Relaxed surfaces of SnV2O7 (Pa-3)

Miller indices refer to the conventional cell with roughly a = 8.8 Å. A slab's termination, or an adsorbate's site, needn't be the most stable one. Unless it was free, the lattice is the bulk crystal's, which may come from another functional.

A (100) slab (56 O, 8 Sn and 16 V atoms), relaxed in r2SCAN with the first 44 atoms held:
80
Lattice="8.7705 0 0 0 8.7705 0 0 0 32.9584" pbc="T T F"
O 3.537 3.845 11.665
O 0.848 8.23 11.665
O 7.922 3.845 12.523
O 5.234 8.23 12.523
V 3.367 3.367 13.269
V 1.018 7.752 13.269
O 3.845 1.764 13.438
O 0.54 6.149 13.438
O 1.764 3.537 13.747
O 2.621 7.922 13.747
O 0 0 14.287
Sn 4.385 0 14.287
Sn 0 4.385 14.287
O 4.385 4.385 14.287
O 6.149 0.848 14.827
O 7.007 5.234 14.827
O 8.23 2.621 15.135
O 4.925 7.007 15.135
V 7.752 1.018 15.305
V 5.403 5.403 15.305
O 3.537 0.54 16.05
O 0.848 4.925 16.05
O 7.922 0.54 16.908
O 5.234 4.925 16.908
V 3.367 1.018 17.654
V 1.018 5.403 17.654
O 3.845 2.621 17.823
O 0.54 7.007 17.823
O 1.764 0.848 18.132
O 2.621 5.234 18.132
Sn 0 0 18.672
O 4.385 0 18.672
O 0 4.385 18.672
Sn 4.385 4.385 18.672
O 6.149 3.537 19.212
O 7.007 7.922 19.212
O 8.23 1.764 19.52
O 4.925 6.149 19.52
V 7.752 3.367 19.69
V 5.403 7.752 19.69
O 3.537 3.845 20.436
O 0.848 8.23 20.436
O 7.922 3.845 21.293
O 5.234 8.23 21.293
O 3.536 0.789 7.49
O 0.85 5.174 7.49
O 3.959 3.117 8.804
O 0.426 7.502 8.804
V 3.415 1.443 8.914
V 0.97 5.828 8.914
O 1.799 1.271 9.52
O 2.587 5.656 9.52
Sn 0.146 0.28 9.987
Sn 4.239 4.665 9.987
O 4.465 0.479 10.058
O 8.69 4.864 10.058
O 8.139 2.103 10.341
O 5.017 6.488 10.341
O 6.108 3.988 10.409
O 7.047 8.374 10.409
V 7.715 3.683 10.842
V 5.441 8.068 10.842
V 3.329 3.683 22.116
V 1.056 8.068 22.116
O 1.723 3.988 22.55
O 2.662 8.374 22.55
O 3.753 2.103 22.618
O 0.632 6.488 22.618
O 0.08 0.479 22.9
O 4.305 4.864 22.9
Sn 4.531 0.28 22.971
Sn 8.624 4.665 22.971
O 6.184 1.271 23.438
O 6.972 5.656 23.438
V 7.801 1.443 24.044
V 5.355 5.828 24.044
O 8.344 3.117 24.155
O 4.811 7.502 24.155
O 7.921 0.789 25.469
O 5.235 5.174 25.469
